Relaxed structures: In0.6875Ga0.3125As0.8125P0.1875/In0.3125Al0.6875As0.9375P0.0625 on InP(001)

Each layer is strained to the substrate's lattice, and an alloy is one quasirandom cell.

A superlattice of the two layers (Al15As42Ga6In27P6), relaxed in r2SCAN:
96
Lattice="8.3226 0 0 0 8.3226 0 0 0 34.8385" pbc="T T T"
In 8.258 0.023 0.733
Ga 8.295 4.143 0.734
In 4.188 4.176 0.738
In 4.24 8.307 0.654
As 2.105 0.01 2.153
P 6.227 0.013 2.229
As 1.969 4.148 2.164
As 6.353 4.139 2.219
In 2.038 6.261 3.702
In 6.282 6.286 3.712
In 6.273 2.027 3.757
In 2.039 2.056 3.757
As 4.15 6.246 5.2
As 4.159 2.068 5.265
As 0.009 6.357 5.327
As 8.313 1.951 5.393
In 0.016 4.184 6.773
In 4.137 4.182 6.76
In 4.176 8.291 6.812
Ga 8.296 8.278 6.844
P 6.336 8.214 8.205
As 6.23 4.27 8.274
As 1.981 8.314 8.291
As 2.085 4.169 8.362
In 6.274 2.028 9.61
Ga 6.231 6.299 9.633
Ga 2.045 2.066 9.664
Ga 2.101 6.261 9.685
P 4.177 6.303 10.916
As 4.075 2.03 11.015
As 8.315 6.187 11.016
As 0.081 2.155 11.119
In 4.149 4.234 12.406
Ga 0.012 4.203 12.468
In 4.174 8.256 12.562
In 8.311 8.299 12.564
As 1.993 4.204 13.911
As 6.328 4.183 13.866
P 6.253 8.305 14.031
As 2.07 8.3 14.107
In 6.279 2.091 15.438
In 2.034 2.147 15.539
In 6.286 6.234 15.495
In 2.03 6.189 15.604
As 4.195 2.108 16.982
As 4.191 6.22 17.038
As 8.274 2.189 17.127
As 8.283 6.135 17.182
In 4.198 0.023 18.533
In 8.284 0.01 18.599
In 4.209 4.141 18.589
Al 8.275 4.146 18.608
As 1.992 4.071 19.984
As 2.101 0.086 20.064
As 6.33 4.169 20.138
As 6.218 8.315 20.196
Al 2.075 2.098 21.427
Al 6.248 2.092 21.485
In 2.109 6.219 21.487
Al 6.207 6.23 21.528
As 0.026 2.08 22.808
As 4.138 2.095 22.798
P 4.251 6.233 22.91
As 8.232 6.243 22.924
Al 0.011 0.029 24.19
Al 0.01 4.133 24.189
Al 4.16 4.179 24.156
Al 4.159 8.309 24.156
As 6.247 0.101 25.484
As 6.237 4.058 25.469
As 2.093 4.17 25.536
As 2.08 8.314 25.552
Al 2.076 2.09 26.9
Al 6.25 2.09 26.906
Al 2.068 6.232 26.922
In 6.262 6.232 26.924
As 4.17 2.067 28.202
As 8.316 2.173 28.272
As 4.061 6.258 28.324
As 0.107 6.148 28.394
In 4.168 0.042 29.85
In 8.321 0.03 29.806
Al 0.006 4.129 29.789
In 4.162 4.123 29.797
As 1.983 4.045 31.236
As 6.342 4.167 31.262
As 2.064 0.107 31.376
As 6.264 8.311 31.42
Al 2.047 2.119 32.729
Al 6.275 2.127 32.663
In 2.088 6.198 32.729
Al 6.233 6.189 32.708
As 4.182 2.116 33.963
P 4.277 6.207 34.048
As 8.3 2.182 34.082
As 8.211 6.142 34.163
